Relaxed surfaces of C4Si3B22 (Cm)

Miller indices refer to the conventional cell with roughly a = 10.1 Å, b = 5.8 Å, c = 10.5 Å, beta = 129.4°. A slab's termination, or an adsorbate's site, needn't be the most stable one. Unless it was free, the lattice is the bulk crystal's, which may come from another functional.

A (11-1) slab (66 B, 12 C and 9 Si atoms), relaxed in r2SCAN with the first 36 atoms held:
87
Lattice="5.7501 0 0 2.8208 8.2893 0 0 0 28.3613" pbc="T T F"
Si 2.948 1.372 11.346
Si 1.586 3.953 11.611
B 4.804 5.826 11.596
B 6.634 5.871 11.626
B 5.748 0.035 11.735
B 4.252 4.042 11.683
B 5.617 2.947 11.751
B 2.85 1.063 13.23
B 4.208 5.108 13.215
B 5.752 6.161 13.203
B 6.535 3.271 13.309
B 4.738 3.382 13.263
B 7.161 5.01 13.277
C 5.707 0.197 13.355
C 2.81 5.425 13.974
B 1.38 0.523 14.077
B 4.323 0.734 14.059
B 1.903 2.234 14.094
B 3.68 2.345 14.103
Si 7.818 7.024 14.078
B 5.709 7.766 14.076
B 5.718 4.56 14.168
C 1.537 1.434 15.556
B 4.231 1.552 15.572
B 2.819 2.557 15.646
B 2.774 5.492 15.589
B 6.634 8.094 15.645
B 4.781 8.037 15.658
C 5.922 4.311 15.762
Si 5.823 2.388 16.221
Si 4.461 4.969 16.486
B 7.679 6.842 16.471
B 3.759 6.887 16.501
B 2.873 1.051 16.61
B 2.742 3.963 16.626
B 7.128 5.058 16.558
B 2.832 0.906 8.125
B 3.745 2.278 8.309
Si 4.929 5.86 8.281
B 1.967 2.384 8.366
B 4.397 3.848 8.44
B 1.521 4.049 8.432
B 2.988 5.034 8.489
C 5.647 7.643 8.468
B 2.807 8.172 8.574
C 5.807 4.463 9.022
B 0.867 1.224 9.135
B 4.795 1.157 9.146
B 2.876 6.608 9.308
B 7.075 7.677 9.264
B 4.273 7.805 9.336
B 2.957 3.484 9.374
C 4.419 0.419 10.671
B 1.342 0.516 10.715
B 5.691 1.55 10.733
B 5.669 4.568 10.67
B 7.667 6.992 10.842
C 3.068 3.251 10.934
B 3.763 7.029 10.875
B 7.094 6.099 18.044
B 5.753 2.096 18.108
B 4.272 6.142 18.113
B 2.815 7.224 18.063
C 2.835 1.267 18.174
B 1.884 4.393 18.168
B 3.702 4.366 18.218
C 5.705 6.449 18.742
B 5.699 0.478 18.89
B 4.246 1.632 18.861
B 1.457 1.654 18.931
B 4.802 3.294 18.993
B 6.621 3.319 19.058
B 2.827 5.645 19.053
Si 5.631 8.176 19.321
B 5.723 6.308 20.307
B 0.945 0.667 20.381
B 4.693 0.754 20.393
C 4.341 2.414 20.368
B 1.31 2.38 20.551
B 5.646 3.333 20.608
Si 2.871 3.394 20.774
C 2.921 5.307 20.799
B 4.211 6.09 21.036
B 4.738 7.749 21.128
B 5.67 4.879 21.183
B 6.49 7.859 21.196
Si 7.184 6.053 21.707

A (010) slab (88 B, 16 C and 12 Si atoms), relaxed in r2SCAN with the first 42 atoms held:
116
Lattice="8.7916 0 0 3.8317 9.1928 0 0 0 26.2582" pbc="T T F"
C 0.84 1.324 11.692
B 7.901 1.515 11.692
C 4.008 1.711 11.692
Si 2.227 2.577 11.692
Si 5.115 3.077 11.692
B 7.157 3.105 11.692
B 7.246 6.102 11.692
B 5.442 6.191 11.692
C 10.908 6.366 11.692
C 8.01 7.532 11.692
Si 9.765 7.729 11.692
B 11.875 7.693 11.692
B 4.816 7.776 11.692
B 1.472 0.03 12.607
B 7.336 0.011 12.617
B 7.724 4.564 12.639
B 4.739 4.81 12.61
B 4.31 0.959 13.101
B 10.741 5.519 13.073
B 3.885 8.338 13.073
B 8.086 8.399 13.055
B 8.825 0.923 13.185
B 1.969 3.742 13.185
B 6.17 3.802 13.203
B 6.226 5.555 13.157
B 2.823 0.214 13.648
B 9.252 4.608 13.641
B 9.64 9.161 13.619
B 3.388 4.626 13.651
B 5.33 1.505 14.567
B 3.526 1.595 14.567
C 8.992 1.769 14.567
C 6.095 2.936 14.567
Si 7.85 3.133 14.567
B 9.959 3.097 14.567
B 2.901 3.179 14.567
C 2.756 5.92 14.567
B 9.817 6.112 14.567
C 5.923 6.308 14.567
Si 4.143 7.173 14.567
Si 7.031 7.674 14.567
B 9.073 7.701 14.567
B 4.849 4.52 7.189
B 1.809 3.764 7.445
B 7.63 4.529 7.4
B 6.21 5.373 7.529
B 10.662 5.373 7.473
B 6.168 3.669 7.598
Si 7.664 2.457 7.844
B 3.323 4.484 7.793
B 9.205 4.652 8.012
Si 7.198 7.916 8.551
B 2.788 3.029 8.691
C 2.817 5.875 8.719
C 6.059 6.423 8.735
B 9.858 6.172 8.833
C 6.105 2.72 8.939
B 9.797 3.159 8.859
B 9.109 7.73 8.946
B 3.528 1.509 8.961
C 8.834 1.915 9.009
B 5.341 1.426 9.144
Si 4.298 6.925 9.067
B 3.431 4.577 9.653
B 2.835 0.175 9.79
B 9.251 4.651 9.815
B 9.613 9.115 9.909
B 8.787 0.93 10.205
B 1.993 3.731 10.152
B 6.288 3.749 10.191
B 6.326 5.575 10.209
B 10.76 5.501 10.303
B 3.872 8.364 10.268
B 4.278 0.853 10.403
B 8.029 8.367 10.37
B 4.807 4.79 10.696
B 1.468 0.029 10.772
B 7.32 0 10.798
B 7.799 4.605 10.777
B 5.883 0.008 15.481
B 3.384 4.625 15.486
B 9.236 4.596 15.461
B 2.891 0.194 15.562
B 6.113 3.77 15.889
B 6.194 5.449 15.855
B 8.844 0.905 15.955
B 4.41 0.978 16.049
B 1.956 3.768 15.99
B 10.703 5.526 16.054
B 3.908 8.328 16.106
B 8.204 8.345 16.067
B 7.698 4.519 16.349
B 7.335 0.054 16.443
B 4.751 4.771 16.468
B 5.347 9.173 16.605
B 7.257 6.022 17.114
Si 2.383 2.328 17.191
C 10.75 6.511 17.249
B 7.193 3.133 17.312
B 5.444 6.106 17.297
C 8.02 7.317 17.319
B 7.942 1.576 17.425
B 11.713 7.755 17.399
C 0.901 1.278 17.539
C 4.143 1.827 17.523
B 4.704 7.625 17.567
Si 5.283 3.32 17.708
B 7.289 0.056 18.247
Si 9.58 7.053 18.414
B 5.238 9.08 18.465
B 4.294 0.776 18.729
B 8.084 8.265 18.66
B 8.746 0.776 18.785
B 3.725 8.361 18.813
B 9.546 9.125 18.859
B 6.765 9.117 19.069

A (11-1) slab (66 B, 12 C and 9 Si atoms), relaxed in r2SCAN with the first 29 atoms held:
87
Lattice="5.7501 0 0 2.8208 8.2893 0 0 0 26.9564" pbc="T T F"
C 1.537 1.434 11.735
B 4.231 1.552 11.751
B 2.819 2.557 11.825
B 2.774 5.492 11.768
B 4.781 8.037 11.837
B 6.634 8.094 11.824
C 5.922 4.311 11.941
Si 5.823 2.388 12.4
B 7.679 6.842 12.65
Si 4.461 4.969 12.665
B 7.128 5.058 12.737
B 3.759 6.887 12.68
B 2.873 1.051 12.789
B 2.742 3.963 12.805
B 5.725 2.079 14.284
B 1.863 4.398 14.316
B 4.286 6.026 14.331
B 7.083 6.124 14.269
B 2.877 7.177 14.257
C 2.832 1.213 14.409
B 3.66 4.287 14.363
C 5.685 6.441 15.027
B 5.763 0.493 15.13
B 4.255 1.539 15.131
B 1.448 1.75 15.113
B 4.778 3.25 15.148
Si 4.943 8.04 15.132
B 6.555 3.361 15.157
B 2.843 5.576 15.221
C 4.786 0.542 6.97
C 3.224 3.321 7.032
Si 3.214 1.519 7.129
B 5.965 1.539 7.23
B 5.768 4.709 7.184
B 7.841 7.285 7.193
B 3.891 7.213 7.442
B 1.659 0.548 7.659
Si 1.792 4.028 7.687
B 4.34 4.09 7.835
B 6.766 6.008 7.786
B 5.787 3.086 7.86
B 4.847 5.915 7.871
B 0.114 0.148 8.206
B 2.711 0.961 9.29
B 6.629 3.32 9.446
B 4.822 3.374 9.407
B 7.278 5.01 9.447
B 4.291 5.095 9.437
B 5.837 6.162 9.441
C 5.682 0.194 9.737
B 4.254 0.686 10.247
B 1.921 2.231 10.233
B 3.691 2.308 10.19
C 2.903 5.415 10.175
B 5.792 4.548 10.336
Si 7.798 6.956 10.298
B 5.696 7.746 10.291
B 1.347 0.523 10.351
C 4.406 2.452 16.605
B 1.36 2.56 16.636
B 0.933 0.807 16.654
B 4.811 0.753 16.669
B 5.697 3.571 16.727
B 5.648 6.487 16.654
C 3.014 5.316 16.831
Si 2.955 3.407 17.317
B 4.77 7.839 17.435
B 6.624 7.916 17.504
B 5.738 2.01 17.594
Si 7.337 5.997 17.639
B 4.213 6.066 17.606
B 5.596 4.992 17.73
B 5.659 8.256 18.985
C 5.683 2.189 19.129
B 4.119 7.236 19.061
B 7.188 7.298 19.204
B 2.824 3.009 19.287
B 4.67 5.441 19.268
B 6.559 5.377 19.405
B 2.797 1.457 19.625
C 2.813 7.884 19.708
B 5.647 6.754 19.766
B 4.306 2.424 19.866
B 1.315 2.475 19.908
B 3.625 4.294 19.968
B 1.867 4.203 20.059
Si 5.733 1.132 20.757

A (001) slab (44 B, 8 C and 6 Si atoms), relaxed in r2SCAN with the first 23 atoms held:
58
Lattice="5.7501 0 0 -2.8751 4.9797 0 0 0 29.0725" pbc="T T F"
B 0.919 0.314 12.125
B 4.832 0.314 12.125
B 2.875 3.748 12.243
C 0 3.455 12.642
Si 0 1.769 13.139
B -1.41 4.034 13.211
B 1.41 4.034 13.211
B 1.511 0.694 13.834
B 4.239 0.694 13.834
B 2.875 3.137 13.943
C 2.875 1.522 14.098
B 0 0.958 15.013
B -1.927 4.372 14.975
B 1.927 4.372 14.975
Si 2.875 0.665 15.642
B 0 2.138 16.311
B -0.925 3.744 16.369
B 0.925 3.744 16.369
C 2.875 1.484 17.221
B 1.494 2.33 17.392
B 4.256 2.33 17.392
B 0 4.867 17.603
C 0 1.65 17.982
B -0.857 2.908 7.203
B 0.857 2.908 7.203
B 0 4.294 7.217
Si 2.875 3.919 7.375
B 2.875 0.601 8.214
B 1.925 2.102 8.276
B 3.825 2.102 8.276
C 2.875 4.861 8.995
B 1.377 0.709 9.278
B 4.373 0.709 9.278
B 2.875 3.261 9.425
C 2.875 0.049 9.891
B 1.494 2.358 9.982
B 4.256 2.358 9.982
Si 0 3.335 10.668
B 1.957 0.997 10.946
B 3.793 0.997 10.946
B 2.875 2.547 11.036
B -1.381 3.966 18.094
B 1.381 3.966 18.094
Si 2.875 4.926 18.805
B -0.918 2.611 19.055
B 0.918 2.611 19.055
B 0 4.113 19.153
B 1.964 1.958 20.234
B 3.786 1.958 20.234
B 2.875 0.387 20.316
C 0 0.009 20.841
B 1.374 0.658 21.221
B 4.376 0.658 21.221
Si 2.875 3.299 21.478
B -1.248 2.287 21.835
B 1.248 2.287 21.835
B 0 4.549 21.784
C 0 3.079 22.174

A (111) slab (66 B, 12 C and 9 Si atoms), relaxed in r2SCAN with the first 29 atoms held:
87
Lattice="5.7501 0 0 2.8207 11.5852 0 0 0 23.5198" pbc="T T F"
B 1.849 5.775 10.348
B 3.626 5.827 10.446
B 5.595 9.83 10.41
C 1.483 4.112 10.465
Si 7.282 8.793 10.454
B 4.177 4.162 10.572
B 4.198 8.78 10.567
B 2.819 3.018 10.711
B 6.481 6.996 10.797
Si 2.068 0.344 10.883
B 4.683 7.094 10.865
B 5.709 0.747 11.506
B 2.764 4.643 11.459
Si 5.769 4.068 11.626
C 2.777 1.743 11.723
B 4.75 9.817 12.022
B 6.579 9.816 12.076
B 7.106 7.962 12.243
B 5.663 6.969 12.345
B 4.154 8.067 12.293
B 4.2 1.311 12.387
B 5.67 2.316 12.385
B 1.394 1.44 12.555
B 7.602 11.147 12.589
B 3.705 11.188 12.629
C 5.868 5.493 12.997
C 2.756 7.6 12.969
B 2.688 4.577 13.171
B 5.698 8.645 13.172
Si 1.872 0.853 6.917
B 6.923 7.555 7.03
B 4.384 9.076 6.951
B 5.59 1.849 7.082
C 4.454 7.64 7.062
B 7.077 9.112 7.126
Si 4.703 3.713 7.185
B 4.167 0.733 7.267
B 5.605 6.548 7.269
B 3.823 10.606 7.286
B 7.578 10.669 7.38
B 5.703 8.192 8.029
B 2.913 4.206 8.083
C 5.619 5.165 8.1
Si 2.892 7.7 8.118
B 0.915 1.747 8.592
B 4.808 1.725 8.658
B 1.318 4.8 8.803
B 2.768 5.834 8.837
B 2.866 10.525 8.828
B 4.317 11.576 8.75
B 4.255 0.009 8.887
B 4.275 4.913 9.017
B 1.905 3.085 9.123
B 3.769 3.105 9.219
C 3.004 9.061 9.524
C 5.686 11.134 9.509
B 5.82 0.556 9.724
B 5.577 8.16 9.707
B 4.736 2.195 13.814
B 0.79 2.281 13.885
B 2.735 6.273 13.862
C 4.378 0.532 13.988
B 1.319 5.241 14.021
Si 4.445 5.217 14.028
B 1.332 0.63 14.114
B 1.776 3.567 14.324
B 2.771 11.119 14.272
B 3.574 3.376 14.353
Si 2.052 8.374 14.451
B 5.674 8.826 14.842
B 5.692 1.212 14.967
Si 2.919 0.477 15.231
C 2.743 9.858 15.257
B 1.786 6.279 15.485
B 3.741 6.341 15.647
B 4.196 9.344 15.652
B 1.185 4.415 15.766
B 2.719 3.5 15.915
B 4.831 7.697 15.897
C 3.463 2.164 16.006
B 4.263 4.608 15.963
B 6.614 7.703 15.968
B 7.095 9.368 16.045
B 5.615 10.19 15.986
B 5.07 2.324 16.102
C 5.55 3.824 16.268
B 2.734 5.156 16.364
